Relaxed structures from a DFT study of interstitial H in amorphous In-Ga oxide (In:Ga = 1:5)

They can include metastable forms and reference structures, such as a clean host or a free molecule. Learned potentials proposed many of the starting structures, and made any amorphous part.

A periodic cell (Ga60In12O108), relaxed in r2SCAN:
180
Lattice="13.0567 0 0 0 13.0567 0 0 0 13.0567" pbc="T T T"
Ga 11.395 1.115 0.072
O 5.163 10.63 0.064
O 12.471 10.277 0.212
O 12.605 2.502 0.277
Ga 9.614 5.305 0.373
In 1.019 11.587 0.399
O 1.777 0.51 0.594
O 6.076 5.534 0.572
In 7.166 10.443 0.588
Ga 12.207 4.199 0.841
O 4.575 0.42 0.922
Ga 6.32 1.253 0.878
O 12.871 7.439 0.923
O 9.864 8.637 0.867
Ga 2.327 4.046 1.205
O 3.352 5.521 1.24
Ga 2.99 8.776 1.542
O 10.804 0.333 1.61
O 0.666 4.842 1.59
Ga 9.621 11.908 1.576
Ga 3.032 1.054 1.786
O 10.679 4.476 1.822
O 8.645 6.188 1.834
O 4.544 7.823 1.831
O 2.244 10.396 1.766
In 11.62 9.211 1.868
Ga 6.82 5.547 2.245
O 7.317 9.073 2.218
O 7.875 12 2.168
O 3.032 2.782 2.339
Ga 8.824 7.983 2.262
Ga 0.534 6.625 2.39
O 6.718 1.533 2.616
O 0.298 11.899 2.598
O 2.088 7.596 2.679
O 10.738 11.001 2.679
O 7.676 4.042 2.931
Ga 3.448 6.345 2.913
Ga 5.805 8.382 3.051
Ga 11.767 12.643 3.145
Ga 1.113 10.393 3.26
O 5.172 4.593 3.39
O 13.009 8.942 3.408
O 2.677 0.344 3.495
In 9.599 4.498 3.543
O 10.149 8.197 3.5
Ga 7.157 12.971 3.51
O 6.595 6.794 3.609
O 12.679 1.344 3.689
O 2.362 4.975 3.702
Ga 6.326 3.05 3.75
O 5.497 12.227 3.763
O 12.996 6.237 4.086
O 4.773 9.473 4.079
Ga 3.486 3.55 4.196
Ga 4.282 0.394 4.428
Ga 1.28 1.175 4.455
O 4.768 2.138 4.475
O 9.778 2.667 4.642
O 4.041 7.032 4.559
O 2.188 10.295 4.683
O 10.796 13.038 4.702
Ga 0.877 4.611 4.834
Ga 11.462 1.953 4.982
O 1.876 2.826 5.031
Ga 5.374 5.787 4.951
O 7.724 0.591 5.128
O 12.199 3.851 5.053
Ga 12.954 7.837 5.103
Ga 10.055 8.952 5.14
Ga 3.22 8.683 5.154
Ga 5.1 10.896 5.186
O 9.686 5.483 5.363
O 6.915 3.271 5.557
O 9.233 10.515 5.6
O 11.803 9.2 5.745
Ga 8.424 2.221 5.787
O 4.337 4.421 5.818
O 1.621 7.869 5.845
O 1.016 0.068 5.94
O 6.733 10.923 6.007
O 4.2 12.493 5.967
Ga 10.082 12.079 6.069
Ga 11.306 5.015 6.26
O 6.505 6.297 6.311
O 8.79 8.086 6.276
In 2.265 11.466 6.442
Ga 8.386 6.27 6.5
O 3.886 9.925 6.451
O 1.621 4.983 6.567
O 12.118 6.657 6.606
Ga 5.315 3.134 6.743
O 11.515 1.478 6.808
Ga 7.845 9.64 6.863
In 6.888 12.764 6.915
Ga 2.105 6.68 7.181
O 3.704 2.297 7.322
Ga 0.081 0.753 7.387
Ga 2.303 3.477 7.413
Ga 12.143 10.061 7.372
O 8.908 12.8 7.379
O 3.796 7.198 7.496
O 11.149 11.588 7.548
O 8.899 2.473 7.605
O 0.859 10.342 7.593
O 6.21 1.536 7.664
Ga 5.597 7.198 7.654
O 6.275 8.904 7.652
O 0.88 2.397 7.861
O 11.394 4.225 7.871
O 8.581 5.374 8.012
Ga 10.718 2.597 8.186
O 6.002 3.978 8.353
Ga 12.17 7.016 8.445
In 4.572 10.039 8.383
O 8.835 10.156 8.444
O 2.978 12.093 8.39
O 11.442 8.755 8.524
O 5.648 12.009 8.48
In 4.21 0.68 8.577
Ga 7.368 2.74 8.631
O 0.964 6.718 8.709
Ga 9.5 11.857 8.848
O 0.338 12.911 8.938
O 2.567 4.208 9.262
O 5.928 6.783 9.412
Ga 9.795 8.888 9.393
In 1.529 11.055 9.497
O 11.685 1.805 9.612
Ga 0.304 2.614 9.586
O 11.013 6.403 9.735
O 3.027 9.613 9.725
Ga 5.601 5.03 9.824
O 8.332 7.881 9.89
Ga 1.477 5.523 10.031
In 8.797 5.829 9.954
O 4.54 2.029 10.222
Ga 6.308 11.627 10.178
O 7.988 12.215 10.167
O 9.894 3.864 10.264
O 0.05 4.312 10.303
O 5.742 9.897 10.251
Ga 12.161 12.854 10.301
O 7.599 2.081 10.355
O 10.402 12.358 10.36
O 1.639 1.909 10.649
O 12.894 11.069 10.64
Ga 11.419 4.88 10.668
Ga 6.603 8.237 10.682
O 7.135 4.747 10.814
Ga 3.196 3.198 10.853
O 0.049 8.194 11.111
O 10.371 9.305 11.113
O 5.154 12.751 11.109
O 4.415 4.668 11.192
Ga 6.023 1.439 11.261
Ga 9.012 2.792 11.443
Ga 12.152 9.659 11.529
In 3.868 9.503 11.614
O 1.939 6.056 11.706
O 5.081 7.806 11.698
Ga 8.903 12.74 11.692
O 9.157 6.466 12.048
O 12.703 0.303 12.065
O 9.843 1.294 12.137
O 2.706 11.382 12.08
Ga 9.255 8.296 12.214
O 7.559 8.99 12.181
Ga 1.08 1.725 12.42
Ga 6.745 4.266 12.546
O 11.327 4.992 12.501
Ga 0.943 7.46 12.46
O 7.216 0.435 12.551
In 4.11 6.287 12.584
O 2.39 3.135 12.658
Ga 4.27 12.177 12.678
O 5.856 2.638 12.755
O 8.535 3.79 12.944
O 2.605 8.299 12.868
O 9.055 11.396 12.959

A periodic cell (Ga60In12O108), relaxed in r2SCAN:
180
Lattice="13.0567 0 0 0 13.0567 0 0 0 13.0567" pbc="T T T"
O 12.591 10.086 0.128
Ga 11.333 1.045 0.152
O 5.058 10.51 0.174
O 12.454 2.518 0.264
In 0.975 11.575 0.323
O 6.137 5.32 0.432
Ga 9.649 5.331 0.42
O 1.705 0.539 0.508
In 7.152 10.607 0.665
Ga 6.376 0.916 0.793
O 4.48 0.44 0.864
Ga 12.177 4.194 0.932
O 12.988 7.409 1.032
O 9.96 8.563 1.024
Ga 2.369 4.011 1.123
O 3.357 5.519 1.116
Ga 3.05 8.757 1.486
O 0.71 4.751 1.583
O 10.84 0.257 1.705
O 2.351 10.412 1.69
Ga 9.73 11.772 1.684
Ga 2.917 1.054 1.76
O 8.649 6.172 1.831
O 4.613 7.808 1.793
In 11.767 9.16 1.845
O 10.633 4.379 1.868
Ga 6.832 5.484 2.15
O 7.334 9.042 2.206
O 3.019 2.781 2.301
Ga 0.681 6.488 2.417
Ga 8.831 7.959 2.38
O 8.016 11.798 2.354
O 6.719 1.39 2.518
O 0.372 11.88 2.517
O 2.162 7.568 2.625
O 7.686 3.941 2.76
Ga 3.534 6.312 2.824
O 10.889 10.886 2.754
Ga 5.849 8.331 3.07
O 5.178 4.605 3.215
Ga 1.303 10.455 3.227
Ga 11.853 12.566 3.194
O 0.061 9.061 3.41
O 2.642 0.34 3.485
Ga 6.26 3.001 3.54
Ga 7.186 12.88 3.518
In 9.548 4.466 3.577
O 6.694 6.718 3.56
O 2.34 5.021 3.66
O 10.089 8.02 3.689
O 12.695 1.257 3.758
O 5.507 12.168 3.805
Ga 3.442 3.566 4.148
O 12.984 6.236 4.082
O 4.724 2.124 4.329
O 4.989 9.373 4.285
Ga 4.276 0.369 4.386
O 9.822 2.534 4.41
O 4.171 6.986 4.424
Ga 1.295 1.182 4.526
O 2.373 10.318 4.643
O 10.824 12.911 4.734
Ga 0.828 4.61 4.845
Ga 5.47 5.736 4.864
Ga 13.05 7.935 4.917
Ga 11.434 1.834 5.028
O 1.834 2.879 4.967
O 7.834 0.441 5.099
O 12.187 3.76 5.182
O 6.89 3.27 5.311
Ga 3.444 8.571 5.325
Ga 10.053 8.797 5.309
Ga 5.168 10.908 5.283
Ga 8.363 2.177 5.448
O 9.604 5.216 5.54
O 4.395 4.405 5.688
O 1.642 7.914 5.72
O 11.833 9.028 5.823
O 9.252 10.386 5.758
O 4.136 12.556 5.969
O 1.1 0.167 6.078
Ga 10.119 11.999 6.134
O 6.752 10.939 6.224
O 6.517 6.255 6.321
In 2.274 11.44 6.404
Ga 11.258 4.751 6.485
O 1.592 5.049 6.541
O 8.843 7.949 6.537
O 3.958 10.008 6.523
Ga 5.291 3.051 6.604
Ga 8.361 6.146 6.581
O 11.995 6.4 6.75
O 11.469 1.309 6.858
O 3.793 7.374 7.02
Ga 7.86 9.581 7.023
In 7.042 12.819 7.033
Ga 2.07 6.759 7.075
O 3.549 2.424 7.242
O 8.797 2.469 7.175
O 5.914 1.409 7.261
Ga 12.221 10.036 7.377
Ga 0.115 0.85 7.518
Ga 2.173 3.563 7.485
O 9.033 12.771 7.519
Ga 5.519 7.181 7.623
O 0.925 10.334 7.566
O 11.195 11.517 7.591
O 6.274 8.853 7.795
O 0.694 2.583 7.942
O 11.21 3.799 8.057
In 4.147 0.656 8.172
Ga 10.326 2.141 8.236
O 8.436 5.187 8.164
O 5.981 3.765 8.277
Ga 7.798 3.431 8.426
Ga 12.174 7.083 8.408
In 4.666 10.187 8.45
O 3.041 12.011 8.38
O 1.038 7.055 8.616
O 11.591 8.841 8.619
O 8.898 10.013 8.581
O 5.718 12.131 8.615
Ga 9.576 11.702 8.939
O 0.407 12.917 9.021
O 2.512 4.488 9.172
O 5.481 6.557 9.299
Ga 12.665 3.189 9.379
Ga 9.85 8.623 9.443
In 1.583 11.032 9.489
O 8.722 2.366 9.649
O 10.696 6.765 9.596
O 11.49 1.716 9.696
Ga 5.458 4.825 9.707
O 3.084 9.556 9.7
Ga 1.458 5.838 9.935
O 8.141 7.802 9.895
O 12.858 4.997 9.989
O 3.842 1.944 10.097
In 8.726 5.804 10.149
Ga 6.318 11.844 10.344
O 8.053 12.237 10.261
Ga 12.178 12.88 10.318
O 5.765 10.069 10.394
O 10.492 12.196 10.438
O 12.971 10.926 10.648
O 0.974 2.571 10.668
Ga 2.735 3.378 10.73
O 10.264 4.367 10.659
O 7.069 4.545 10.673
Ga 6.679 8.453 10.828
Ga 11.502 5.766 11.012
O 10.373 9.227 11.137
O 4.375 4.41 11.166
Ga 9.486 2.839 11.263
O 12.792 7.716 11.254
O 5.037 12.826 11.289
Ga 4.959 1.591 11.407
Ga 12.18 9.496 11.449
In 3.877 9.459 11.597
O 2.024 6.032 11.657
O 5.17 7.785 11.678
Ga 9.033 12.561 11.788
O 2.648 11.347 12.02
O 12.661 0.253 12.107
O 9.201 6.574 12.122
O 9.788 1.233 12.205
O 7.63 9.143 12.286
Ga 0.903 1.792 12.357
Ga 6.918 4.062 12.444
Ga 9.296 8.412 12.393
In 4.268 6.143 12.459
O 6.119 2.325 12.576
O 2.441 2.996 12.637
Ga 0.981 7.354 12.55
O 8.703 3.773 12.799
O 11.493 5.412 12.802
O 2.568 8.316 12.814
Ga 4.162 12.037 12.805
O 7.215 12.694 12.895
O 9.375 11.251 13.04

A periodic cell (Ga60HIn12O108, charge +1), relaxed in r2SCAN:
181
Lattice="13.0567 0 0 0 13.0567 0 0 0 13.0567" pbc="T T T"
O 5.144 10.65 0.041
Ga 11.404 1.095 0.078
O 12.485 10.245 0.194
O 12.613 2.479 0.29
In 1.02 11.573 0.346
Ga 9.63 5.306 0.395
O 1.786 0.485 0.572
O 6.067 5.539 0.577
In 7.134 10.447 0.574
Ga 6.304 1.32 0.801
O 4.592 0.43 0.868
Ga 12.198 4.172 0.863
O 12.873 7.431 0.944
O 9.859 8.689 0.927
Ga 2.312 4.056 1.128
O 3.344 5.519 1.242
Ga 2.974 8.765 1.526
O 10.778 0.31 1.597
O 0.664 4.823 1.603
Ga 9.588 11.893 1.552
Ga 3.054 1.02 1.75
O 2.229 10.387 1.736
O 8.677 6.223 1.828
O 4.533 7.814 1.811
O 10.675 4.467 1.854
In 11.645 9.215 1.867
O 7.836 12.027 2.124
O 3.059 2.777 2.24
Ga 6.908 5.576 2.186
O 7.311 9.082 2.21
Ga 8.831 8.013 2.316
Ga 0.541 6.611 2.404
O 6.646 1.584 2.573
O 0.279 11.882 2.576
O 2.096 7.596 2.704
O 10.704 10.975 2.65
Ga 3.457 6.335 2.919
O 7.676 4.093 2.986
Ga 5.79 8.401 3.014
Ga 11.736 12.601 3.121
Ga 1.105 10.389 3.234
O 13.005 8.931 3.419
O 2.688 0.358 3.468
O 5.112 4.558 3.46
Ga 7.12 13.015 3.456
In 9.627 4.476 3.603
O 6.602 6.799 3.562
O 10.115 8.114 3.596
O 12.636 1.299 3.666
O 2.374 4.985 3.727
Ga 6.319 3.063 3.763
O 5.48 12.265 3.774
Ga 3.424 3.476 4.015
O 4.751 9.494 4.032
O 13.002 6.217 4.099
Ga 1.243 1.121 4.413
Ga 4.262 0.412 4.462
O 4.725 2.18 4.547
O 9.75 2.623 4.632
O 4.085 7.033 4.557
O 2.166 10.266 4.665
O 10.762 12.972 4.681
Ga 0.864 4.552 4.813
O 1.837 2.798 4.901
Ga 5.489 5.833 4.875
Ga 11.419 1.885 4.956
O 12.169 3.822 5.042
O 7.703 0.605 5.076
Ga 12.971 7.821 5.105
Ga 3.206 8.682 5.079
Ga 5.096 10.886 5.175
Ga 10.053 8.814 5.26
O 9.664 5.396 5.488
O 6.905 3.298 5.571
O 9.215 10.393 5.645
Ga 8.389 2.2 5.795
O 11.813 9.15 5.78
O 1.015 0.034 5.921
O 1.646 7.842 5.857
O 4.129 12.421 5.937
O 4.437 4.539 5.952
O 6.725 10.909 6.004
Ga 10.062 11.993 6.038
Ga 11.356 4.971 6.298
O 6.543 6.312 6.319
In 2.247 11.412 6.438
O 8.844 7.98 6.5
O 3.871 9.827 6.452
O 1.589 4.919 6.556
H 4.09 5.208 6.617
Ga 8.378 6.158 6.619
O 12.135 6.626 6.643
O 11.513 1.417 6.774
Ga 5.328 3.036 6.792
Ga 7.825 9.614 6.895
In 6.896 12.775 6.887
Ga 2.032 6.63 7.185
O 3.619 2.329 7.289
O 8.922 12.793 7.317
Ga 0.076 0.697 7.37
Ga 12.15 10.049 7.391
O 6.051 1.457 7.539
Ga 2.218 3.453 7.502
O 3.829 6.592 7.461
O 11.144 11.564 7.526
O 8.894 2.466 7.589
Ga 5.548 7.206 7.637
O 6.212 8.9 7.617
O 0.866 10.312 7.614
O 0.793 2.372 7.863
O 11.338 4.179 7.906
Ga 10.727 2.507 8.128
O 8.388 5.169 8.184
O 5.924 3.977 8.38
In 4.578 10.139 8.376
O 3.021 12.055 8.382
In 4.239 0.687 8.51
Ga 12.16 7.036 8.478
O 8.782 10.194 8.476
O 5.691 11.988 8.466
O 11.425 8.764 8.554
Ga 7.681 3.409 8.673
O 0.951 6.699 8.734
Ga 9.486 11.898 8.827
O 0.339 12.875 8.931
O 2.518 4.187 9.287
O 5.848 6.853 9.405
Ga 9.762 8.93 9.398
In 1.566 11.045 9.511
O 11.637 1.758 9.607
Ga 0.252 2.566 9.605
O 10.988 6.373 9.729
O 3.046 9.563 9.693
Ga 5.508 5.097 9.804
O 8.3 7.883 9.816
Ga 1.447 5.501 10.069
In 8.827 5.9 10.091
O 7.998 12.325 10.124
O 4.502 2.02 10.187
Ga 6.35 11.647 10.162
O 7.617 2.29 10.263
O 9.843 3.907 10.312
O 0.026 4.277 10.312
O 5.758 9.922 10.25
Ga 12.166 12.81 10.301
O 10.415 12.301 10.356
O 1.607 1.868 10.635
Ga 11.408 4.851 10.675
Ga 6.589 8.253 10.669
O 12.929 11.043 10.653
Ga 3.185 3.172 10.84
O 7.075 4.883 10.797
Ga 6.073 1.529 11.136
O 0.006 8.138 11.107
O 10.36 9.304 11.12
O 5.225 12.792 11.089
O 4.362 4.693 11.183
Ga 8.997 2.775 11.473
Ga 12.151 9.634 11.511
In 3.874 9.506 11.596
O 1.903 6.027 11.743
O 5.095 7.822 11.728
Ga 8.916 12.762 11.672
O 2.715 11.394 12.011
O 12.703 0.27 12.068
O 9.886 1.297 12.108
O 9.191 6.526 12.109
O 7.564 9.002 12.163
Ga 9.265 8.354 12.279
Ga 1.072 1.697 12.407
O 7.286 0.592 12.475
Ga 6.721 4.298 12.504
O 11.322 4.968 12.518
Ga 0.921 7.45 12.468
O 2.367 3.122 12.616
In 4.098 6.307 12.59
Ga 4.284 12.208 12.604
O 5.814 2.688 12.675
O 2.59 8.294 12.85
O 8.507 3.831 12.939
O 9.012 11.403 12.929

A periodic cell (Ga60HIn12O108, charge +1), relaxed in HSE06:
181
Lattice="13.0567 0 0 0 13.0567 0 0 0 13.0567" pbc="T T T"
O 5.186 10.652 0.037
Ga 11.398 1.093 0.072
O 12.525 10.257 0.187
O 12.602 2.475 0.305
Ga 9.626 5.305 0.401
In 1.066 11.559 0.389
O 1.771 0.489 0.567
O 6.061 5.53 0.584
In 7.154 10.429 0.578
Ga 6.308 1.33 0.802
O 4.595 0.442 0.874
Ga 12.184 4.158 0.885
O 12.883 7.441 0.942
O 9.88 8.681 0.925
Ga 2.304 4.074 1.106
O 3.34 5.534 1.225
Ga 2.966 8.751 1.526
O 10.783 0.304 1.591
O 0.655 4.826 1.592
Ga 9.588 11.9 1.55
Ga 3.046 1.035 1.728
O 8.662 6.233 1.811
O 4.525 7.823 1.832
In 11.664 9.226 1.843
O 2.237 10.371 1.768
O 10.662 4.472 1.872
O 7.849 12.02 2.139
O 3.051 2.79 2.207
Ga 6.906 5.587 2.188
O 7.314 9.073 2.207
Ga 8.841 8.014 2.309
Ga 0.535 6.605 2.398
O 6.665 1.588 2.571
O 10.717 10.972 2.621
O 0.284 11.865 2.595
O 2.086 7.583 2.689
Ga 3.451 6.337 2.916
O 7.666 4.106 2.998
Ga 5.791 8.405 3.02
Ga 11.737 12.589 3.117
Ga 1.105 10.371 3.253
O 2.689 0.375 3.445
O 12.992 8.929 3.414
O 5.104 4.556 3.47
Ga 7.13 13.019 3.457
In 9.611 4.451 3.61
O 6.583 6.798 3.562
O 10.094 8.108 3.605
O 12.631 1.282 3.668
O 2.377 4.982 3.717
Ga 6.308 3.065 3.764
O 5.496 12.266 3.778
Ga 3.416 3.465 3.978
O 13.009 6.213 4.095
O 4.773 9.485 4.065
Ga 4.261 0.405 4.437
Ga 1.243 1.119 4.4
O 4.711 2.174 4.51
O 9.749 2.614 4.641
O 4.073 7.035 4.557
O 2.167 10.252 4.678
O 10.765 12.95 4.68
Ga 0.871 4.547 4.809
Ga 11.418 1.873 4.949
O 1.834 2.797 4.866
Ga 5.476 5.839 4.879
O 12.175 3.818 5.036
O 7.712 0.588 5.084
Ga 12.971 7.81 5.103
Ga 3.214 8.683 5.104
Ga 5.102 10.892 5.182
Ga 10.041 8.807 5.261
O 9.655 5.385 5.48
O 6.896 3.27 5.568
O 9.201 10.382 5.647
Ga 8.382 2.185 5.795
O 11.802 9.126 5.78
O 1.031 0.048 5.916
O 1.643 7.838 5.862
O 4.113 12.411 5.902
O 4.459 4.549 5.973
O 6.714 10.912 6.039
Ga 10.05 11.98 6.036
Ga 11.353 4.963 6.28
O 6.544 6.314 6.319
In 2.25 11.419 6.427
O 1.602 4.915 6.549
O 8.838 7.974 6.501
O 3.868 9.836 6.47
H 4.108 5.208 6.633
Ga 8.377 6.154 6.616
O 12.133 6.611 6.637
O 11.528 1.414 6.761
Ga 5.333 3.042 6.808
Ga 7.824 9.607 6.907
In 6.897 12.771 6.901
Ga 2.034 6.625 7.182
O 3.62 2.35 7.3
O 8.915 12.778 7.321
Ga 0.096 0.716 7.361
Ga 12.141 10.035 7.381
O 6.02 1.434 7.519
Ga 2.219 3.465 7.518
O 3.829 6.609 7.465
O 11.121 11.536 7.519
O 8.892 2.459 7.586
Ga 5.553 7.2 7.645
O 6.207 8.895 7.624
O 0.853 10.33 7.591
O 0.794 2.388 7.868
O 11.316 4.173 7.882
Ga 10.732 2.499 8.105
O 8.39 5.176 8.191
O 5.945 3.961 8.396
In 4.589 10.14 8.377
O 2.995 12.095 8.358
In 4.226 0.698 8.502
Ga 12.154 7.019 8.467
O 11.424 8.748 8.545
O 8.79 10.179 8.481
O 5.67 11.992 8.477
Ga 7.707 3.418 8.682
O 0.946 6.689 8.726
Ga 9.485 11.884 8.826
O 0.318 12.884 8.915
O 2.506 4.192 9.297
O 5.86 6.844 9.409
Ga 9.774 8.924 9.407
In 1.55 11.062 9.468
O 11.63 1.771 9.589
Ga 0.238 2.58 9.604
O 10.99 6.365 9.728
O 3.058 9.632 9.704
Ga 5.528 5.091 9.811
O 8.312 7.883 9.84
Ga 1.436 5.506 10.072
In 8.83 5.903 10.096
O 7.995 12.309 10.128
O 4.489 2.005 10.193
Ga 6.341 11.652 10.167
O 7.614 2.3 10.268
O 9.835 3.921 10.334
O 0.012 4.29 10.308
O 5.766 9.922 10.254
O 10.41 12.313 10.345
Ga 12.16 12.818 10.293
O 1.587 1.884 10.634
O 12.937 11.053 10.631
Ga 11.4 4.859 10.699
Ga 6.592 8.257 10.681
Ga 3.177 3.169 10.837
O 7.084 4.891 10.812
Ga 6.071 1.537 11.139
O 0.016 8.152 11.114
O 10.379 9.301 11.124
O 5.242 12.798 11.11
O 4.363 4.693 11.172
Ga 8.991 2.778 11.481
Ga 12.172 9.652 11.505
In 3.877 9.518 11.601
O 1.907 6.046 11.734
O 5.08 7.827 11.721
Ga 8.908 12.767 11.668
O 12.687 0.299 12.044
O 9.879 1.299 12.108
O 9.218 6.522 12.106
O 2.75 11.386 12.075
O 7.576 8.98 12.179
Ga 9.283 8.347 12.276
Ga 1.054 1.696 12.401
O 7.292 0.616 12.477
Ga 6.725 4.301 12.513
O 11.318 4.956 12.539
Ga 0.929 7.463 12.468
O 2.352 3.127 12.604
In 4.098 6.301 12.571
Ga 4.319 12.204 12.625
O 5.819 2.693 12.675
O 2.592 8.312 12.846
O 8.505 3.832 12.947
O 8.998 11.416 12.932

A periodic cell (Ga60HIn12O108, charge +1), relaxed in r2SCAN:
181
Lattice="13.0567 0 0 0 13.0567 0 0 0 13.0567" pbc="T T T"
Ga 11.404 1.156 0.086
O 5.191 10.671 0.093
O 12.495 10.308 0.231
O 12.632 2.521 0.332
Ga 9.544 5.282 0.355
O 6.093 5.568 0.44
In 1.06 11.594 0.398
O 1.788 0.511 0.573
In 7.172 10.505 0.695
Ga 6.332 1.368 0.8
O 4.603 0.472 0.91
Ga 12.17 4.215 0.868
O 12.911 7.519 0.921
O 9.892 8.699 0.982
Ga 2.278 4.091 1.218
O 3.336 5.544 1.237
O 10.823 0.342 1.612
O 0.623 4.905 1.603
Ga 3.042 8.79 1.569
Ga 9.654 11.918 1.568
Ga 3.044 1.061 1.761
O 10.612 4.453 1.813
O 8.624 6.222 1.795
O 4.574 7.797 1.833
O 2.261 10.396 1.783
In 11.661 9.252 1.906
Ga 6.83 5.522 2.122
O 7.917 11.987 2.191
O 2.962 2.781 2.321
Ga 8.836 7.979 2.339
O 7.331 9.073 2.283
Ga 0.55 6.713 2.393
O 6.756 1.541 2.553
O 0.32 11.907 2.64
O 2.138 7.622 2.736
O 10.753 11.011 2.692
O 7.673 4.048 2.884
Ga 3.472 6.323 2.925
Ga 5.828 8.337 3.07
Ga 11.767 12.637 3.151
O 5.144 4.543 3.306
Ga 1.128 10.391 3.27
O 13.034 8.925 3.438
O 2.678 0.303 3.451
Ga 7.177 13.008 3.49
In 9.572 4.454 3.574
O 6.578 6.712 3.568
O 10.132 8.138 3.606
O 12.647 1.332 3.7
Ga 6.344 3.023 3.709
O 2.341 4.94 3.667
O 5.56 12.186 3.787
Ga 3.511 3.505 4.091
O 12.992 6.289 4.076
O 4.752 9.437 4.058
Ga 4.287 0.321 4.391
Ga 1.247 1.043 4.415
O 4.769 2.066 4.377
O 4.057 6.968 4.61
O 9.731 2.659 4.7
Ga 0.807 4.676 4.712
O 2.154 10.215 4.72
O 10.778 13.006 4.704
Ga 5.403 5.684 4.905
Ga 11.398 1.907 4.986
O 1.87 2.727 4.985
O 12.178 3.857 4.997
O 7.744 0.609 5.114
Ga 3.211 8.645 5.101
Ga 12.997 7.838 5.171
Ga 5.106 10.831 5.196
Ga 10.06 8.872 5.251
O 9.666 5.438 5.427
O 6.895 3.308 5.511
O 4.315 4.322 5.718
O 9.224 10.439 5.683
O 11.827 9.187 5.793
Ga 8.365 2.245 5.892
O 1.698 7.766 5.926
O 4.106 12.353 5.882
O 0.963 13.051 5.938
O 6.699 10.86 6.099
Ga 10.057 12.047 6.066
Ga 11.341 4.992 6.258
O 6.508 6.265 6.284
O 1.522 4.888 6.478
Ga 8.369 6.185 6.54
O 8.817 8.012 6.453
O 3.893 9.766 6.492
In 2.246 11.395 6.467
O 12.129 6.651 6.62
Ga 5.279 3.03 6.711
O 11.434 1.474 6.816
Ga 2.123 3.176 6.845
Ga 7.829 9.6 6.941
In 6.892 12.779 6.893
Ga 2.125 6.488 7.197
O 3.597 2.27 7.281
Ga 13.022 0.664 7.372
Ga 12.137 10.07 7.416
O 8.919 12.838 7.355
O 5.992 1.444 7.476
O 11.17 11.617 7.541
O 8.788 2.607 7.69
Ga 5.627 7.101 7.673
O 6.236 8.806 7.734
O 0.857 10.305 7.651
O 0.809 2.333 7.781
O 11.338 4.23 7.873
O 3.861 6.446 7.868
Ga 10.635 2.606 8.213
O 8.372 5.314 8.15
O 5.746 4.024 8.28
In 4.611 10.127 8.401
O 3.032 12.047 8.386
In 4.226 0.701 8.528
Ga 12.2 7.033 8.456
O 8.796 10.223 8.5
O 5.696 11.994 8.488
O 11.405 8.751 8.553
O 0.982 6.657 8.712
Ga 7.51 3.65 8.83
Ga 9.479 11.947 8.862
O 0.359 12.913 8.947
Ga 4.537 5.076 9.283
Ga 9.766 8.977 9.44
Ga 0.35 2.541 9.531
O 2.777 4.354 9.469
O 5.827 6.555 9.45
In 1.576 11.053 9.53
O 11.697 1.802 9.588
O 3.08 9.592 9.73
H 6.527 5.883 9.85
O 11.112 6.35 9.772
O 8.276 7.92 9.865
Ga 1.475 5.54 10.108
In 9.007 5.949 10.051
O 4.507 2.029 10.198
O 9.921 3.85 10.234
Ga 6.357 11.699 10.186
O 8.016 12.342 10.16
O 7.572 2.283 10.275
O 0.126 4.253 10.267
O 5.805 9.968 10.295
Ga 12.177 12.867 10.313
O 10.43 12.345 10.375
O 7.24 4.865 10.495
O 1.668 1.924 10.655
Ga 11.49 4.762 10.659
O 12.95 11.101 10.683
Ga 6.69 8.394 10.826
Ga 3.256 3.168 10.985
Ga 6.071 1.514 11.147
O 0.11 8.239 11.108
O 10.403 9.314 11.149
O 5.204 12.801 11.114
O 4.609 4.681 11.228
Ga 8.971 2.813 11.436
Ga 12.194 9.688 11.546
In 3.91 9.549 11.628
O 5.135 7.85 11.665
Ga 8.924 12.798 11.714
O 1.958 6.081 11.764
O 12.702 0.349 12.062
O 9.871 1.352 12.133
O 9.226 6.568 12.091
O 2.753 11.405 12.075
Ga 6.535 4.365 12.18
Ga 9.332 8.377 12.339
O 7.638 9.067 12.285
Ga 1.067 1.736 12.416
O 7.274 0.55 12.503
O 11.29 4.923 12.481
Ga 0.995 7.518 12.473
O 5.806 2.688 12.65
In 4.176 6.328 12.611
O 2.381 3.147 12.691
Ga 4.318 12.227 12.667
O 8.383 3.91 12.803
O 2.671 8.323 12.886
O 9.064 11.434 12.958
